Relaxed structures from a DFT study of these cases:
- MoO2Cl2 adsorbed on a full inhibitor layer of CF3C2H4SH (bound by CF3C2H4SH + OH* → C3H4SF3* + H2O; 2.7 per nm²) on amorphous Al2O3 with 7.2 OH per nm²
- the reaction O-H* + MoO2Cl2 → O-MoO2Cl* + HCl at a full inhibitor layer of CF3C2H4SH (bound by CF3C2H4SH + OH* → C3H4SF3* + H2O; 2.7 per nm²) on amorphous Al2O3 with 7.2 OH per nm²
- the reaction [C3H4F3S]* + MoO2Cl2 → Cl* + [C3H4F3S]MoO2Cl at a full inhibitor layer of CF3C2H4SH (bound by CF3C2H4SH + OH* → C3H4SF3* + H2O; 2.7 per nm²) on amorphous Al2O3 with 7.2 OH per nm²
- MoO2Cl2 adsorbed on a full inhibitor layer of CF3C2H4SH (bound by CF3C2H4SH + OH* → C3H4SF3* + H2O; 2.7 per nm²), less one molecule per cell, on amorphous Al2O3 with 7.2 OH per nm²
- the reaction [C3H4F3S]* + MoO2Cl2 → Cl* + [C3H4F3S]MoO2Cl at a full inhibitor layer of CF3C2H4SH (bound by CF3C2H4SH + OH* → C3H4SF3* + H2O; 2.7 per nm²), less one molecule per cell, on amorphous Al2O3 with 7.2 OH per nm²
- the reaction O-H* + MoO2Cl2 → O-MoO2Cl* + HCl at a full inhibitor layer of CF3C2H4SH (bound by CF3C2H4SH + OH* → C3H4SF3* + H2O; 2.7 per nm²), less one molecule per cell, on amorphous Al2O3 with 7.2 OH per nm²

They can include metastable forms and reference structures, such as a clean host or a free molecule. Learned potentials proposed many of the starting structures, and made any amorphous part.

A slab (Al36C9Cl2F9H23MoO60S3), relaxed in r2SCAN+rVV10 with the first 52 atoms held:
143
Lattice="10.3634 0 0 -0.0736 10.699 0 0 0 30" pbc="T T F"
H 0.559 4.656 6
H 9.607 0.713 6.199
H 5.632 10.403 6.731
O 0.467 5.129 6.829
O 9.748 10.666 6.761
H 9.216 6.821 7.071
O 5.081 10.394 7.52
H 5.85 3.325 7.611
H 1.074 0.032 7.696
O 8.667 6.339 7.703
O 9.895 2.857 7.856
O 7.309 9.059 7.923
O 7.394 1.112 8.008
O 5.21 2.731 8.013
O 2.407 3.369 8.13
Al 9.449 4.684 8.081
Al 1.776 5.05 8.104
O 2.843 6.349 8.106
Al 8.641 10.293 8.097
O 1.708 0.529 8.281
Al 1.059 2.227 8.485
Al 5.694 1.061 8.626
O 7.882 4.029 8.639
O 9.609 8.793 8.656
Al 8.473 2.212 8.85
Al 5.698 9.097 8.78
Al 8.071 7.672 8.858
O 3.776 9.044 9.201
Al 3.864 3.176 9.336
O 0.419 4.942 9.326
O 9.387 0.712 9.424
Al 3.141 7.388 9.432
O 4.031 1.361 9.509
O 6.329 7.542 9.528
Al 2.936 10.63 9.5
O 5.972 10.427 9.972
Al 6.879 4.149 10.114
O 0.801 2.328 10.245
O 5.134 4.168 10.174
Al 10.305 8.272 10.16
O 1.593 7.613 10.329
O 9.011 7.104 10.36
O 7.605 2.534 10.503
O 2.728 4.054 10.619
Al 0.226 0.58 10.739
O 4.096 6.629 10.674
Al 0.954 4.024 10.781
O 1.936 10.629 10.955
O 7.274 5.504 11.122
Al 5.875 6.843 11.183
O 9.971 9.604 11.252
Al 4.009 4.947 11.604
Al 5.883 10.111 11.64
Al 8.88 5.942 11.713
O 10.08 4.603 11.938
Al 8.004 1.822 12.099
Al 2.01 7.27 12.076
O 9.709 1.264 12.209
O 6.395 8.461 12.222
O 4.391 10.552 12.514
O 6.861 0.555 12.583
O 2.502 5.646 12.59
O 5.249 5.972 12.606
O 0.327 7.466 12.696
Al 2.56 10.424 12.676
O 4.434 3.626 12.866
Al 10.122 9.16 12.897
O 2.792 8.541 13.027
O 7.558 3.118 13.162
O 2.322 1.45 13.352
O 8.656 5.974 13.523
O 0.92 10.246 13.519
Al 0.388 1.233 13.725
Al 5.993 3.366 13.813
Al 9.749 4.421 13.812
Al 3.496 2.561 13.901
Al 7.137 8.561 13.906
Al 5.425 0.256 14.013
O 8.885 8.643 13.996
O 0.139 2.905 14.199
Al 2.308 5.377 14.325
Al 5.202 6.181 14.299
O 5.075 1.908 14.514
Al 10.028 7.097 14.481
O 0.621 5.563 14.562
O 6.534 7.192 14.819
O 6.692 10.061 14.809
O 6.062 4.754 14.919
O 3.552 6.595 14.861
Al 2.913 8.336 14.851
O 2.761 3.782 15.012
O 3.966 9.862 14.952
O 9.511 0.845 15.058
Al 7.688 5.662 15.172
O 1.124 8.082 15.24
O 8.703 4.211 15.339
Al 9.375 2.605 15.709
H 2.079 3.45 15.693
Al 8.091 0.109 15.804
O 8.958 6.768 15.93
H 4.049 10.16 15.878
H 0.889 8.662 15.992
O 7.763 1.796 16.369
H 8.751 7.495 16.554
H 7.065 2.155 16.922
H 4.378 5.336 16.929
H 10.221 5.188 17.137
H 5.632 7.564 17.089
Cl 1.453 10.377 17.22
S 0.67 2.896 17.266
O 4.69 0.426 17.423
F 7.072 5.523 17.395
S 3.316 8.107 17.483
S 8.072 9.355 17.469
C 4.899 7.261 17.835
C 0.423 4.612 17.866
C 4.732 5.746 17.876
F 5.978 3.735 18.002
H 1.417 5.058 17.954
C 6.033 5.066 18.198
H 9.491 0.408 18.479
Mo 3.573 10.332 18.514
H 4.023 5.448 18.653
H 5.237 7.633 18.802
C 8.869 10.245 18.859
F 9.284 6.836 19.001
H 9.089 4.215 19.154
C 10.101 4.618 19.224
H 9.591 9.562 19.305
H 7.109 0.571 19.394
F 6.447 5.277 19.443
O 4.562 9.574 19.658
C 9.997 6.003 19.8
Cl 2.62 1.156 19.871
H 0.281 4.003 19.943
C 7.813 10.667 19.869
F 0.845 6.579 19.962
H 7.322 9.801 20.316
F 9.015 1.946 20.509
C 8.479 0.793 20.98
F 9.392 6.006 20.998
F 9.463 0.145 21.63
F 7.552 1.137 21.89

A slab (Al36C9Cl2F9H23MoO60S3), relaxed in r2SCAN+rVV10 with the first 52 atoms held:
143
Lattice="10.3634 0 0 -0.0736 10.699 0 0 0 30" pbc="T T F"
H 0.559 4.656 6
H 9.607 0.713 6.199
H 5.632 10.403 6.731
O 0.467 5.129 6.829
O 9.748 10.666 6.761
H 9.216 6.821 7.071
O 5.081 10.394 7.52
H 5.85 3.325 7.611
H 1.074 0.032 7.696
O 8.667 6.339 7.703
O 9.895 2.857 7.856
O 7.309 9.059 7.923
O 7.394 1.112 8.008
O 5.21 2.731 8.013
O 2.407 3.369 8.13
Al 9.449 4.684 8.081
Al 1.776 5.05 8.104
O 2.843 6.349 8.106
Al 8.641 10.293 8.097
O 1.708 0.529 8.281
Al 1.059 2.227 8.485
Al 5.694 1.061 8.626
O 7.882 4.029 8.639
O 9.609 8.793 8.656
Al 8.473 2.212 8.85
Al 5.698 9.097 8.78
Al 8.071 7.672 8.858
O 3.776 9.044 9.201
Al 3.864 3.176 9.336
O 0.419 4.942 9.326
O 9.387 0.712 9.424
Al 3.141 7.388 9.432
O 4.031 1.361 9.509
O 6.329 7.542 9.528
Al 2.936 10.63 9.5
O 5.972 10.427 9.972
Al 6.879 4.149 10.114
O 0.801 2.328 10.245
O 5.134 4.168 10.174
Al 10.305 8.272 10.16
O 1.593 7.613 10.329
O 9.011 7.104 10.36
O 7.605 2.534 10.503
O 2.728 4.054 10.619
Al 0.226 0.58 10.739
O 4.096 6.629 10.674
Al 0.954 4.024 10.781
O 1.936 10.629 10.955
O 7.274 5.504 11.122
Al 5.875 6.843 11.183
O 9.971 9.604 11.252
Al 4.009 4.947 11.604
Al 5.871 10.109 11.636
Al 8.88 5.935 11.709
O 10.081 4.596 11.94
Al 8.005 1.819 12.098
Al 2.022 7.282 12.082
O 9.712 1.264 12.217
O 6.391 8.464 12.219
O 4.385 10.575 12.503
O 6.862 0.548 12.578
O 2.505 5.654 12.591
O 5.251 5.973 12.605
O 0.344 7.475 12.708
Al 2.559 10.429 12.668
O 4.43 3.632 12.875
Al 10.125 9.166 12.897
O 2.786 8.552 13.049
O 7.559 3.112 13.162
O 2.319 1.453 13.345
O 8.663 5.975 13.516
O 0.925 10.245 13.521
Al 0.394 1.231 13.739
Al 5.995 3.366 13.82
Al 9.746 4.415 13.818
Al 3.5 2.552 13.904
Al 7.144 8.561 13.901
Al 5.464 0.254 13.999
O 8.891 8.633 13.984
O 0.136 2.9 14.227
Al 2.309 5.389 14.326
Al 5.206 6.18 14.299
O 5.08 1.901 14.505
Al 10.029 7.09 14.46
O 0.618 5.551 14.566
O 6.544 7.191 14.813
O 6.743 10.065 14.806
O 6.064 4.755 14.922
O 3.563 6.584 14.873
Al 2.95 8.337 14.881
O 4.182 9.726 14.897
O 2.757 3.782 15.013
O 9.538 0.833 15.084
Al 7.687 5.673 15.177
O 8.692 4.22 15.335
O 1.15 8.048 15.27
Al 9.344 2.603 15.711
H 2.076 3.482 15.68
Al 8.11 0.1 15.807
H 4.418 9.815 15.837
O 8.97 6.788 15.926
H 1.016 8.09 16.228
O 7.725 1.794 16.306
H 8.716 7.554 16.488
Cl 2.067 0.277 16.676
H 7.008 2.096 16.869
H 4.305 5.502 17.008
H 5.617 7.685 16.977
O 5.167 0.577 17.276
H 9.888 5.14 17.339
S 0.491 2.918 17.382
F 7.043 5.666 17.363
S 3.353 8.366 17.445
S 8.141 9.416 17.54
C 4.91 7.458 17.775
C 4.718 5.951 17.912
F 5.934 3.92 18.057
C 10.233 4.469 18.123
H 0.109 9.688 18.07
H 9.693 0.52 18.21
C 6.016 5.249 18.212
Mo 3.825 0.216 18.251
H 1.855 5.294 18.267
C 9.561 10.152 18.435
F 0.252 7.317 18.479
H 4.048 5.714 18.742
H 5.314 7.869 18.7
H 9.396 4.236 18.782
C 0.994 5.115 18.916
O 3.339 1.657 18.98
F 6.475 5.495 19.436
C 0.589 6.446 19.473
H 1.32 4.48 19.742
C 9.444 9.941 19.933
Cl 4.648 9.887 20.09
F 1.444 10.058 20.12
F 1.571 7.027 20.18
H 9.406 8.88 20.185
F 9.875 6.368 20.279
H 8.549 10.418 20.337
F 0.397 1.176 20.51
C 0.273 10.538 20.634
F 0.284 10.252 21.943

A slab (Al36C9Cl2F9H23MoO60S3), relaxed in r2SCAN+rVV10 with the first 52 atoms held:
143
Lattice="10.3634 0 0 -0.0736 10.699 0 0 0 30" pbc="T T F"
H 0.559 4.656 6
H 9.607 0.713 6.199
H 5.632 10.403 6.731
O 0.467 5.129 6.829
O 9.748 10.666 6.761
H 9.216 6.821 7.071
O 5.081 10.394 7.52
H 5.85 3.325 7.611
H 1.074 0.032 7.696
O 8.667 6.339 7.703
O 9.895 2.857 7.856
O 7.309 9.059 7.923
O 7.394 1.112 8.008
O 5.21 2.731 8.013
O 2.407 3.369 8.13
Al 9.449 4.684 8.081
Al 1.776 5.05 8.104
O 2.843 6.349 8.106
Al 8.641 10.293 8.097
O 1.708 0.529 8.281
Al 1.059 2.227 8.485
Al 5.694 1.061 8.626
O 7.882 4.029 8.639
O 9.609 8.793 8.656
Al 8.473 2.212 8.85
Al 5.698 9.097 8.78
Al 8.071 7.672 8.858
O 3.776 9.044 9.201
Al 3.864 3.176 9.336
O 0.419 4.942 9.326
O 9.387 0.712 9.424
Al 3.141 7.388 9.432
O 4.031 1.361 9.509
O 6.329 7.542 9.528
Al 2.936 10.63 9.5
O 5.972 10.427 9.972
Al 6.879 4.149 10.114
O 0.801 2.328 10.245
O 5.134 4.168 10.174
Al 10.305 8.272 10.16
O 1.593 7.613 10.329
O 9.011 7.104 10.36
O 7.605 2.534 10.503
O 2.728 4.054 10.619
Al 0.226 0.58 10.739
O 4.096 6.629 10.674
Al 0.954 4.024 10.781
O 1.936 10.629 10.955
O 7.274 5.504 11.122
Al 5.875 6.843 11.183
O 9.971 9.604 11.252
Al 4.009 4.947 11.604
Al 5.884 10.11 11.64
Al 8.881 5.944 11.714
O 10.079 4.602 11.939
Al 8.004 1.823 12.101
Al 2.005 7.265 12.073
O 9.709 1.265 12.209
O 6.395 8.462 12.223
O 4.392 10.55 12.511
O 6.862 0.553 12.587
O 2.5 5.644 12.591
O 5.248 5.975 12.607
O 0.321 7.462 12.691
Al 2.562 10.425 12.677
O 4.437 3.628 12.867
Al 10.121 9.159 12.898
O 2.789 8.537 13.017
O 7.561 3.118 13.167
O 2.32 1.452 13.347
O 8.652 5.974 13.524
O 0.92 10.245 13.521
Al 0.385 1.233 13.726
Al 5.994 3.363 13.824
Al 9.746 4.418 13.813
Al 3.496 2.561 13.897
Al 7.137 8.564 13.909
Al 5.424 0.255 14.013
O 8.884 8.644 13.997
O 0.139 2.904 14.204
Al 2.304 5.377 14.326
Al 5.199 6.181 14.3
O 5.071 1.905 14.511
Al 10.023 7.097 14.483
O 0.617 5.564 14.564
O 6.531 7.194 14.82
Al 2.904 8.336 14.838
O 6.688 10.06 14.819
O 6.06 4.756 14.923
O 3.548 6.597 14.861
O 3.942 9.867 14.94
O 2.759 3.781 15.011
O 9.501 0.844 15.054
Al 7.686 5.663 15.173
O 1.119 8.081 15.234
O 8.706 4.215 15.346
Al 9.371 2.604 15.714
H 2.082 3.448 15.694
Al 8.085 0.117 15.815
O 8.951 6.777 15.935
H 3.99 10.205 15.856
H 0.887 8.683 15.971
O 7.761 1.804 16.374
H 8.719 7.517 16.537
H 4.375 5.323 16.942
H 7.153 2.09 17.062
H 10.215 5.182 17.125
H 5.602 7.558 17.054
Cl 1.408 10.363 17.203
O 4.569 0.463 17.34
S 0.671 2.895 17.275
F 7.065 5.536 17.406
S 3.295 8.102 17.489
S 8.005 9.365 17.49
C 4.885 7.263 17.821
C 0.417 4.615 17.861
C 4.724 5.748 17.884
F 5.987 3.755 18.049
H 1.408 5.066 17.952
C 6.03 5.083 18.217
Mo 3.553 10.328 18.485
H 9.51 0.307 18.588
H 4.016 5.457 18.665
H 5.245 7.649 18.775
C 8.933 10.091 18.902
F 6.652 1.168 19.011
F 9.27 6.847 18.994
H 9.068 4.239 19.136
C 10.084 4.63 19.215
H 9.705 9.369 19.159
F 6.444 5.326 19.459
O 4.636 9.615 19.573
C 9.989 6.016 19.787
Cl 2.583 1.076 19.914
H 0.255 4.011 19.94
F 0.839 6.593 19.939
C 7.435 0.982 20.101
F 8.329 1.999 20.09
C 8.042 10.341 20.116
H 7.269 9.578 20.217
F 9.396 6.026 20.993
H 8.652 10.327 21.023
F 6.652 1.157 21.174

A slab (Al36C9F9H23O58S3), relaxed in r2SCAN+rVV10 with the first 52 atoms held:
138
Lattice="10.3634 0 0 -0.0736 10.699 0 0 0 30" pbc="T T F"
H 0.559 4.656 6
H 9.607 0.713 6.199
H 5.632 10.403 6.731
O 0.467 5.129 6.829
O 9.748 10.666 6.761
H 9.216 6.821 7.071
O 5.081 10.394 7.52
H 5.85 3.325 7.611
H 1.074 0.032 7.696
O 8.667 6.339 7.703
O 9.895 2.857 7.856
O 7.309 9.059 7.923
O 7.394 1.112 8.008
O 5.21 2.731 8.013
O 2.407 3.369 8.13
Al 9.449 4.684 8.081
Al 1.776 5.05 8.104
O 2.843 6.349 8.106
Al 8.641 10.293 8.097
O 1.708 0.529 8.281
Al 1.059 2.227 8.485
Al 5.694 1.061 8.626
O 7.882 4.029 8.639
O 9.609 8.793 8.656
Al 8.473 2.212 8.85
Al 5.698 9.097 8.78
Al 8.071 7.672 8.858
O 3.776 9.044 9.201
Al 3.864 3.176 9.336
O 0.419 4.942 9.326
O 9.387 0.712 9.424
Al 3.141 7.388 9.432
O 4.031 1.361 9.509
O 6.329 7.542 9.528
Al 2.936 10.63 9.5
O 5.972 10.427 9.972
Al 6.879 4.149 10.114
O 0.801 2.328 10.245
O 5.134 4.168 10.174
Al 10.305 8.272 10.16
O 1.593 7.613 10.329
O 9.011 7.104 10.36
O 7.605 2.534 10.503
O 2.728 4.054 10.619
Al 0.226 0.58 10.739
O 4.096 6.629 10.674
Al 0.954 4.024 10.781
O 1.936 10.629 10.955
O 7.274 5.504 11.122
Al 5.875 6.843 11.183
O 9.971 9.604 11.252
Al 4.009 4.947 11.604
Al 5.879 10.119 11.641
Al 8.881 5.938 11.706
O 10.069 4.591 11.933
Al 8.005 1.82 12.097
Al 2.009 7.276 12.086
O 9.709 1.265 12.206
O 6.383 8.463 12.212
O 4.385 10.55 12.509
O 6.862 0.557 12.589
O 2.493 5.644 12.579
O 5.249 5.97 12.608
O 0.314 7.462 12.69
Al 2.556 10.405 12.687
O 4.459 3.618 12.846
Al 10.109 9.161 12.898
O 2.77 8.534 13.07
O 7.587 3.118 13.178
O 2.312 1.448 13.338
O 8.641 5.956 13.518
O 0.913 10.24 13.524
Al 0.389 1.229 13.714
Al 6.008 3.361 13.819
Al 9.712 4.398 13.804
Al 3.508 2.551 13.856
Al 7.115 8.55 13.891
Al 5.396 0.244 14.031
O 8.859 8.632 13.974
O 0.116 2.894 14.209
Al 2.292 5.381 14.312
Al 5.188 6.169 14.303
Al 9.999 7.072 14.444
O 5.076 1.911 14.511
O 0.597 5.532 14.542
O 6.525 7.184 14.809
O 6.677 10.043 14.814
O 6.061 4.746 14.928
O 3.542 6.568 14.86
Al 2.889 8.335 14.931
O 3.948 9.945 14.932
O 9.513 0.821 15.042
O 2.745 3.761 14.964
Al 7.673 5.661 15.182
O 1.059 8.044 15.236
O 8.697 4.209 15.376
H 2.058 3.382 15.587
Al 9.348 2.58 15.694
Al 8.099 0.078 15.77
O 8.958 6.757 15.924
H 3.934 10.075 15.905
H 0.978 7.981 16.202
O 7.736 1.767 16.325
H 8.742 7.513 16.509
H 0.575 5.077 16.888
H 5.423 7.962 16.913
H 7.149 2.068 17.022
H 4.235 5.726 17.066
S 0.65 2.68 17.27
S 3.085 8.507 17.308
F 6.913 5.884 17.4
S 8.133 9.369 17.479
C 4.705 7.752 17.706
C 0.722 4.444 17.764
C 4.602 6.248 17.951
H 1.733 4.6 18.147
H 9.722 0.404 18.296
C 5.912 5.621 18.334
F 5.845 4.284 18.415
H 9.057 4.819 18.41
F 0.025 7.135 18.467
H 5.069 8.25 18.605
C 9.16 10.231 18.733
C 10.064 4.807 18.83
H 3.906 6.041 18.768
F 6.508 0.909 18.927
H 9.94 9.532 19.031
F 8.187 2.204 19.352
C -0.024 6.166 19.413
F 6.4 6.077 19.489
H 10.08 4.093 19.655
C 7.523 1.113 19.802
C 8.36 10.625 19.969
F 1.16 6.208 20.062
F 9.394 6.539 20.297
H 7.751 9.792 20.325
H 9.126 0.198 20.77
F 6.956 1.454 20.973

A slab (Al36C9F9H23O58S3), relaxed in r2SCAN+rVV10 with the first 52 atoms held:
138
Lattice="10.3634 0 0 -0.0736 10.699 0 0 0 30" pbc="T T F"
H 0.559 4.656 6
H 9.607 0.713 6.199
H 5.632 10.403 6.731
O 0.467 5.129 6.829
O 9.748 10.666 6.761
H 9.216 6.821 7.071
O 5.081 10.394 7.52
H 5.85 3.325 7.611
H 1.074 0.032 7.696
O 8.667 6.339 7.703
O 9.895 2.857 7.856
O 7.309 9.059 7.923
O 7.394 1.112 8.008
O 5.21 2.731 8.013
O 2.407 3.369 8.13
Al 9.449 4.684 8.081
Al 1.776 5.05 8.104
O 2.843 6.349 8.106
Al 8.641 10.293 8.097
O 1.708 0.529 8.281
Al 1.059 2.227 8.485
Al 5.694 1.061 8.626
O 7.882 4.029 8.639
O 9.609 8.793 8.656
Al 8.473 2.212 8.85
Al 5.698 9.097 8.78
Al 8.071 7.672 8.858
O 3.776 9.044 9.201
Al 3.864 3.176 9.336
O 0.419 4.942 9.326
O 9.387 0.712 9.424
Al 3.141 7.388 9.432
O 4.031 1.361 9.509
O 6.329 7.542 9.528
Al 2.936 10.63 9.5
O 5.972 10.427 9.972
Al 6.879 4.149 10.114
O 0.801 2.328 10.245
O 5.134 4.168 10.174
Al 10.305 8.272 10.16
O 1.593 7.613 10.329
O 9.011 7.104 10.36
O 7.605 2.534 10.503
O 2.728 4.054 10.619
Al 0.226 0.58 10.739
O 4.096 6.629 10.674
Al 0.954 4.024 10.781
O 1.936 10.629 10.955
O 7.274 5.504 11.122
Al 5.875 6.843 11.183
O 9.971 9.604 11.252
Al 4.009 4.947 11.604
Al 5.879 10.119 11.642
Al 8.881 5.939 11.705
O 10.07 4.595 11.932
Al 8.005 1.819 12.098
Al 2.01 7.277 12.086
O 9.708 1.26 12.207
O 6.381 8.464 12.216
O 4.388 10.556 12.511
O 6.865 0.553 12.594
O 2.491 5.643 12.58
O 5.25 5.966 12.606
O 0.316 7.464 12.692
Al 2.56 10.406 12.686
O 4.453 3.617 12.849
Al 10.11 9.162 12.897
O 2.776 8.536 13.066
O 7.581 3.118 13.173
O 2.314 1.449 13.344
O 8.641 5.96 13.516
O 0.916 10.238 13.522
Al 0.394 1.228 13.713
Al 6.005 3.365 13.814
Al 9.717 4.405 13.802
Al 3.505 2.556 13.869
Al 7.115 8.556 13.897
Al 5.401 0.25 14.033
O 8.859 8.638 13.973
O 0.111 2.894 14.193
Al 2.291 5.383 14.314
Al 5.19 6.17 14.301
Al 9.999 7.076 14.447
O 5.077 1.916 14.519
O 0.597 5.536 14.549
O 6.525 7.186 14.808
O 6.678 10.048 14.829
O 6.063 4.747 14.926
O 3.544 6.57 14.854
Al 2.897 8.336 14.926
O 3.951 9.947 14.932
O 2.743 3.768 14.973
O 9.533 0.818 15.054
Al 7.677 5.665 15.178
O 1.066 8.046 15.234
O 8.698 4.211 15.369
H 2.06 3.4 15.612
Al 9.355 2.584 15.681
Al 8.116 0.073 15.772
O 8.953 6.769 15.924
H 3.94 10.071 15.905
H 1.007 7.948 16.198
O 7.739 1.773 16.3
H 8.694 7.542 16.475
H 7.076 2.135 16.891
H 5.429 7.934 16.922
H 0.289 5.084 17.027
H 4.22 5.707 17.034
S 0.659 2.697 17.245
S 3.095 8.494 17.303
F 6.914 5.871 17.397
S 8.181 9.389 17.498
C 4.705 7.718 17.708
C 0.613 4.429 17.836
C 4.592 6.211 17.927
H 9.996 0.283 18.102
H 1.639 4.686 18.108
H 0.141 9.315 18.178
F 5.826 4.223 18.305
C 5.898 5.566 18.297
C 9.665 9.97 18.415
H 5.063 8.2 18.618
H 3.896 5.995 18.742
H 9.019 4.479 18.762
F 9.978 6.949 18.759
C 10.068 4.598 19.045
F 6.368 5.955 19.482
C 10.224 5.964 19.657
H 10.299 3.862 19.818
C 9.373 9.933 19.907
F 1.108 6.17 20.122
H 9.054 8.936 20.218
H 8.58 10.637 20.165
F 0.755 0.828 20.436
F 1.241 9.434 20.519
F 9.379 6.159 20.685
C 0.222 10.29 20.725
F -0.055 10.271 22.043

A slab (Al36C9F9H23O58S3), relaxed in r2SCAN+rVV10 with the first 52 atoms held:
138
Lattice="10.3634 0 0 -0.0736 10.699 0 0 0 30" pbc="T T F"
H 0.559 4.656 6
H 9.607 0.713 6.199
H 5.632 10.403 6.731
O 0.467 5.129 6.829
O 9.748 10.666 6.761
H 9.216 6.821 7.071
O 5.081 10.394 7.52
H 5.85 3.325 7.611
H 1.074 0.032 7.696
O 8.667 6.339 7.703
O 9.895 2.857 7.856
O 7.309 9.059 7.923
O 7.394 1.112 8.008
O 5.21 2.731 8.013
O 2.407 3.369 8.13
Al 9.449 4.684 8.081
Al 1.776 5.05 8.104
O 2.843 6.349 8.106
Al 8.641 10.293 8.097
O 1.708 0.529 8.281
Al 1.059 2.227 8.485
Al 5.694 1.061 8.626
O 7.882 4.029 8.639
O 9.609 8.793 8.656
Al 8.473 2.212 8.85
Al 5.698 9.097 8.78
Al 8.071 7.672 8.858
O 3.776 9.044 9.201
Al 3.864 3.176 9.336
O 0.419 4.942 9.326
O 9.387 0.712 9.424
Al 3.141 7.388 9.432
O 4.031 1.361 9.509
O 6.329 7.542 9.528
Al 2.936 10.63 9.5
O 5.972 10.427 9.972
Al 6.879 4.149 10.114
O 0.801 2.328 10.245
O 5.134 4.168 10.174
Al 10.305 8.272 10.16
O 1.593 7.613 10.329
O 9.011 7.104 10.36
O 7.605 2.534 10.503
O 2.728 4.054 10.619
Al 0.226 0.58 10.739
O 4.096 6.629 10.674
Al 0.954 4.024 10.781
O 1.936 10.629 10.955
O 7.274 5.504 11.122
Al 5.875 6.843 11.183
O 9.971 9.604 11.252
Al 4.009 4.947 11.604
Al 5.885 10.115 11.642
Al 8.88 5.936 11.704
O 10.078 4.598 11.939
Al 8.001 1.817 12.096
Al 2.007 7.283 12.089
O 9.713 1.284 12.187
O 6.387 8.458 12.213
O 4.393 10.555 12.504
O 6.877 0.538 12.601
O 2.491 5.65 12.584
O 5.248 5.968 12.608
O 0.316 7.475 12.705
Al 2.564 10.411 12.685
O 4.442 3.626 12.858
Al 10.11 9.172 12.904
O 2.775 8.539 13.07
O 7.559 3.113 13.163
O 2.315 1.462 13.323
O 8.651 5.968 13.515
O 0.918 10.255 13.514
Al 0.402 1.252 13.679
Al 5.994 3.364 13.819
Al 9.741 4.413 13.812
Al 3.497 2.562 13.875
Al 7.111 8.547 13.896
Al 5.399 0.251 14.031
O 8.858 8.66 13.996
O 0.15 2.909 14.212
Al 2.295 5.396 14.319
Al 5.182 6.171 14.304
O 5.067 1.915 14.517
Al 10.003 7.082 14.46
O 0.604 5.548 14.568
O 6.524 7.177 14.805
O 6.658 10.028 14.838
O 9.485 0.844 14.938
O 6.05 4.746 14.931
O 3.542 6.583 14.866
Al 2.89 8.35 14.932
O 3.927 9.976 14.918
O 2.743 3.779 14.987
Al 7.668 5.653 15.16
O 1.056 8.071 15.246
O 8.674 4.187 15.336
H 2.043 3.45 15.611
Al 8.15 0.036 15.707
Al 9.317 2.557 15.656
O 8.945 6.743 15.92
H 3.901 10.11 15.891
H 0.955 8.061 16.212
O 7.702 1.7 16.287
H 8.688 7.489 16.504
H 7.066 2.015 16.934
H 5.47 8.041 16.919
H 4.309 5.781 17.106
S 0.474 2.689 17.342
S 3.115 8.553 17.3
H 9.874 4.917 17.394
F 6.96 5.919 17.417
S 8.738 9.432 17.388
C 4.745 7.829 17.709
H 1.863 5.257 18.038
C 4.665 6.33 17.979
C 10.315 4.257 18.141
H 6.572 10.13 18.216
C 5.98 5.732 18.383
F 5.907 4.409 18.567
H 5.081 8.336 18.613
C 7.545 9.951 18.676
H 8.7 1.142 18.77
C 1.146 4.93 18.796
H 3.972 6.135 18.801
F 0.139 7.074 18.814
F 6.165 1.737 18.868
H 9.559 4.022 18.893
C 8.101 0.499 19.42
H 7.426 9.11 19.358
H 1.66 4.25 19.479
F 6.488 6.276 19.494
C 0.748 6.148 19.583
C 6.943 1.316 19.913
F 1.819 6.742 20.15
H 8.725 0.237 20.274
F 7.337 2.42 20.563
F 10.254 5.85 20.582
F 6.128 0.629 20.73
